Relaxed structures: I4/mmm La2O2Te(101) on Fm-3m CaO(100)

4 cells of La2O2Te(101) on 10 of CaO(100), with [1-3-1] along [010]; the film is strained by +4.7% and −2.7% in the plane and −0.2% along its normal. The learned potential PET-MAD placed the film on the substrate, for up to three pairs of terminations. DFT then relaxed up to 6 Å on each side of the interface, with the rest of the substrate held and the rest of the film rigid, and the same atoms of each slab alone.

The interface (80 Ca, 40 La, 120 O and 20 Te atoms), relaxed in r2SCAN+rVV10:
260
Lattice="-6.7783 6.7783 0 -10.1675 -6.7783 0 0 0 50.4" pbc="T T F"
Ca -8.472 -5.087 6.678
O -10.168 -3.392 6.709
O -6.779 -3.392 6.709
Ca -11.861 -1.698 6.678
Ca -8.472 -1.698 6.678
Ca -5.083 -1.698 6.678
O -13.557 -0.003 6.709
O -10.168 -0.003 6.709
O -6.779 -0.003 6.709
O -3.39 -0.003 6.709
Ca -11.861 1.692 6.678
Ca -8.472 1.692 6.678
Ca -5.083 1.692 6.678
Ca -1.694 1.692 6.678
O -10.168 3.386 6.709
O -6.779 3.386 6.709
O -3.39 3.386 6.709
Ca -8.472 5.081 6.678
Ca -5.083 5.081 6.678
O -6.779 6.775 6.709
Ca -10.167 -3.39 9.044
Ca -6.778 -3.39 9.044
Ca -13.556 -0.001 9.044
Ca -10.167 -0.001 9.044
Ca -6.778 -0.001 9.044
Ca -3.389 -0.001 9.044
Ca -10.167 3.388 9.044
Ca -6.778 3.388 9.044
Ca -3.389 3.388 9.044
Ca -6.778 6.777 9.044
O -8.474 -5.084 9.054
O -11.863 -1.695 9.054
O -8.474 -1.695 9.054
O -5.085 -1.695 9.054
O -11.863 1.694 9.054
O -8.474 1.694 9.054
O -5.085 1.694 9.054
O -1.695 1.694 9.054
O -8.474 5.084 9.054
O -5.085 5.084 9.054
Ca -8.473 -5.084 11.436
O -10.168 -3.389 11.436
O -6.778 -3.389 11.436
Ca -11.862 -1.695 11.436
Ca -8.473 -1.695 11.436
Ca -5.084 -1.695 11.436
O -13.557 0 11.436
O -10.168 0 11.436
O -6.778 0 11.436
O -3.389 0 11.436
O 0 0 11.436
Ca -11.862 1.695 11.436
Ca -8.473 1.695 11.436
Ca -5.084 1.695 11.436
Ca -1.695 1.695 11.436
O -10.168 3.389 11.436
O -6.778 3.389 11.436
O -3.389 3.389 11.436
Ca -8.473 5.084 11.436
Ca -5.084 5.084 11.436
O -8.473 -5.084 13.832
Ca -10.168 -3.389 13.832
Ca -6.778 -3.389 13.832
O -11.862 -1.695 13.832
O -8.473 -1.695 13.832
O -5.084 -1.695 13.832
Ca -13.557 0 13.832
Ca -10.168 0 13.832
Ca -6.778 0 13.832
Ca -3.389 0 13.832
Ca 0 0 13.832
O -11.862 1.695 13.832
O -8.473 1.695 13.832
O -5.084 1.695 13.832
O -1.695 1.695 13.832
Ca -10.168 3.389 13.832
Ca -6.778 3.389 13.832
Ca -3.389 3.389 13.832
O -8.473 5.084 13.832
O -5.084 5.084 13.832
Ca -8.473 -5.084 16.229
O -10.168 -3.389 16.229
O -6.778 -3.389 16.229
Ca -11.862 -1.695 16.229
Ca -8.473 -1.695 16.229
Ca -5.084 -1.695 16.229
O -13.557 0 16.229
O -10.168 0 16.229
O -6.778 0 16.229
O -3.389 0 16.229
O 0 0 16.229
Ca -11.862 1.695 16.229
Ca -8.473 1.695 16.229
Ca -5.084 1.695 16.229
Ca -1.695 1.695 16.229
O -10.168 3.389 16.229
O -6.778 3.389 16.229
O -3.389 3.389 16.229
Ca -8.473 5.084 16.229
Ca -5.084 5.084 16.229
O -8.473 -5.084 18.625
Ca -10.168 -3.389 18.625
Ca -6.778 -3.389 18.625
O -11.862 -1.695 18.625
O -8.473 -1.695 18.625
O -5.084 -1.695 18.625
Ca -13.557 0 18.625
Ca -10.168 0 18.625
Ca -6.778 0 18.625
Ca -3.389 0 18.625
Ca 0 0 18.625
O -11.862 1.695 18.625
O -8.473 1.695 18.625
O -5.084 1.695 18.625
O -1.695 1.695 18.625
Ca -10.168 3.389 18.625
Ca -6.778 3.389 18.625
Ca -3.389 3.389 18.625
O -8.473 5.084 18.625
O -5.084 5.084 18.625
Ca -8.469 -5.162 20.941
O -10.15 -3.41 20.976
O -6.798 -3.393 20.973
Ca -11.85 -1.704 21.032
Ca -8.472 -1.663 20.969
Ca -5.097 -1.68 21.036
O -13.533 -0.044 21.033
O -10.164 0.012 20.995
O -6.784 0.026 21.013
Ca -11.851 1.696 20.962
Ca -5.081 1.735 21.027
Ca -1.709 1.662 20.995
Ca -8.476 1.764 20.995
O -10.202 3.431 21.035
O -13.52 -3.374 21.054
O -3.411 -0.018 21.069
O -6.774 3.43 21.055
Ca -8.486 5.072 21.093
Ca -5.067 5.053 21.091
O -6.78 6.729 21.055
O -8.452 -5.158 23.201
Ca -10.045 -3.496 23.221
Ca -6.897 -3.485 23.228
O -11.902 1.704 23.223
O -11.809 -5.112 23.269
O -8.483 -1.672 23.279
Ca -10.1 0.095 23.325
Ca -6.868 0.102 23.345
O -5.08 1.724 23.303
O -8.51 1.767 23.262
Ca -13.461 0.073 23.436
Ca -10.162 -6.705 23.472
O -11.653 -1.716 23.49
O -5.286 -1.696 23.503
Ca -3.492 0.091 23.457
Ca -10.341 3.306 23.525
Ca -13.362 -3.485 23.551
O -15.145 -1.701 23.601
Ca -6.769 3.295 23.579
O -8.566 5.097 23.595
La -10.645 -1.994 25.916
La -6.232 -2.005 25.918
O -12.793 -3.04 26
La -14.885 -1.896 26.007
O -10.862 3.714 25.995
O -6.749 3.735 25.995
La -8.809 4.86 25.998
O -8.413 -3.033 26.06
Te -12.801 0.413 26.937
Te -8.566 0.359 26.902
Te -10.276 -6.318 26.958
Te -4.327 0.377 26.969
O -10.589 -2.781 28.034
O -6.234 -2.798 28.045
O -8.802 3.953 28.13
O -4.646 3.961 28.129
La -12.694 -3.889 28.245
La -8.397 -3.867 28.189
La -10.902 2.864 28.248
La -6.723 2.845 28.292
La -14.783 -1.061 29.711
La -10.539 -1.083 29.683
La -6.289 -1.092 29.683
La -2.062 -1.069 29.709
O -12.658 -2.197 29.984
O -8.411 -2.199 29.965
O -4.167 -2.21 29.987
O -6.72 4.577 30.002
Te -10.304 -5.328 30.967
Te -12.846 1.451 30.967
Te -8.61 1.451 30.967
Te -4.373 1.451 30.967
O -14.772 -1.647 31.95
O -10.536 -1.647 31.95
O -6.299 -1.647 31.95
O -8.841 5.132 31.95
La -12.639 -2.746 32.295
La -8.403 -2.746 32.295
La -4.167 -2.746 32.295
La -6.708 4.033 32.295
La -14.825 0.092 33.554
La -10.588 0.092 33.554
La -6.352 0.092 33.554
La -2.115 0.092 33.554
O -12.692 -1.007 33.899
O -8.456 -1.007 33.899
O -4.219 -1.007 33.899
O -6.761 5.772 33.899
Te -10.381 -4.106 34.882
Te -12.923 2.672 34.882
Te -8.686 2.672 34.882
Te -4.45 2.672 34.882
O -14.849 -0.425 35.865
O -10.612 -0.425 35.865
O -6.376 -0.425 35.865
O -2.139 -0.425 35.865
La -12.716 -1.524 36.21
La -8.479 -1.524 36.21
La -4.243 -1.524 36.21
La -6.785 5.254 36.21
La -14.901 1.314 37.468
La -10.665 1.314 37.468
La -6.428 1.314 37.468
La -2.192 1.314 37.468
O -10.227 -6.564 37.813
O -12.769 0.215 37.813
O -8.532 0.215 37.813
O -4.296 0.215 37.813
Te -10.457 -2.885 38.796
Te -6.221 -2.884 38.796
Te -8.762 3.894 38.796
Te -4.526 3.894 38.796
O -14.897 0.779 39.766
O -10.66 0.779 39.766
O -6.424 0.779 39.766
O -2.187 0.779 39.766
La -12.767 -0.367 40.058
La -8.531 -0.367 40.058
La -4.294 -0.367 40.058
La -6.836 6.411 40.058
La -12.373 -4.277 41.44
La -8.136 -4.277 41.44
La -10.678 2.502 41.44
La -6.442 2.502 41.44
O -10.243 -5.407 41.679
O -12.785 1.371 41.679
O -8.548 1.371 41.679
O -4.312 1.371 41.679
Te -14.731 -1.789 42.775
Te -10.495 -1.789 42.775
Te -6.258 -1.789 42.775
Te -8.8 4.989 42.775
O -8.121 -5.163 43.616
O -10.663 1.615 43.616
O -6.426 1.615 43.616
O -2.19 1.615 43.616
La -10.234 -6.103 43.774
La -12.776 0.676 43.774
La -8.539 0.676 43.774
La -4.303 0.676 43.774

The strained slab of I4/mmm La2O2Te(101) alone (40 La, 40 O and 20 Te atoms), relaxed in r2SCAN+rVV10:
100
Lattice="-6.7783 6.7783 0 -10.1675 -6.7783 0 0 0 32" pbc="T T F"
La -14.771 -2.129 7.081
La -10.534 -2.129 7.081
La -6.298 -2.129 7.081
La -8.84 4.65 7.081
O -12.648 -3.068 7.213
O -8.411 -3.068 7.213
O -10.953 3.71 7.213
O -6.716 3.71 7.213
Te -10.261 -6.49 8.145
Te -12.803 0.288 8.145
Te -8.567 0.288 8.145
Te -4.33 0.288 8.145
O -10.525 -2.844 9.172
O -6.288 -2.844 9.172
O -8.83 3.935 9.172
O -4.594 3.935 9.172
La -12.633 -3.972 9.402
La -8.396 -3.972 9.402
La -10.938 2.807 9.402
La -6.702 2.807 9.402
La -14.774 -1.105 10.802
La -10.537 -1.105 10.802
La -6.301 -1.105 10.802
La -2.064 -1.105 10.802
O -12.647 -2.254 11.104
O -8.41 -2.254 11.104
O -4.174 -2.254 11.104
O -6.716 4.524 11.104
Te -10.309 -5.356 12.086
Te -12.851 1.423 12.086
Te -8.614 1.423 12.086
Te -4.378 1.423 12.086
O -14.777 -1.675 13.069
O -10.54 -1.675 13.069
O -6.304 -1.675 13.069
O -8.845 5.104 13.069
La -12.644 -2.774 13.414
La -8.407 -2.774 13.414
La -4.171 -2.774 13.414
La -6.713 4.005 13.414
La -14.829 0.064 14.672
La -10.593 0.064 14.672
La -6.356 0.064 14.672
La -2.12 0.064 14.672
O -12.697 -1.035 15.017
O -8.46 -1.035 15.017
O -4.224 -1.035 15.017
O -6.766 5.744 15.017
Te -10.385 -4.134 16
Te -12.927 2.644 16
Te -8.69 2.644 16
Te -4.454 2.644 16
O -14.853 -0.453 16.983
O -10.616 -0.453 16.983
O -6.38 -0.453 16.983
O -2.143 -0.453 16.983
La -12.72 -1.552 17.328
La -8.484 -1.552 17.328
La -4.247 -1.552 17.328
La -6.789 5.226 17.328
La -14.905 1.286 18.586
La -10.669 1.286 18.586
La -6.433 1.286 18.586
La -2.196 1.286 18.586
O -10.231 -6.592 18.931
O -12.773 0.187 18.931
O -8.537 0.187 18.931
O -4.3 0.187 18.931
Te -10.461 -2.913 19.914
Te -6.225 -2.913 19.914
Te -8.767 3.866 19.914
Te -4.53 3.866 19.914
O -14.901 0.751 20.884
O -10.665 0.751 20.884
O -6.428 0.751 20.884
O -2.192 0.751 20.884
La -12.772 -0.395 21.176
La -8.535 -0.395 21.176
La -4.299 -0.395 21.176
La -6.84 6.383 21.176
La -12.377 -4.305 22.558
La -8.141 -4.305 22.558
La -10.682 2.474 22.558
La -6.446 2.474 22.558
O -10.247 -5.435 22.797
O -12.789 1.343 22.797
O -8.553 1.343 22.797
O -4.316 1.343 22.797
Te -14.735 -1.817 23.893
Te -10.499 -1.817 23.893
Te -6.262 -1.817 23.893
Te -8.804 4.961 23.893
O -8.125 -5.191 24.734
O -10.667 1.587 24.734
O -6.431 1.587 24.734
O -2.194 1.587 24.734
La -10.238 -6.131 24.892
La -12.78 0.648 24.892
La -8.544 0.648 24.892
La -4.307 0.648 24.892
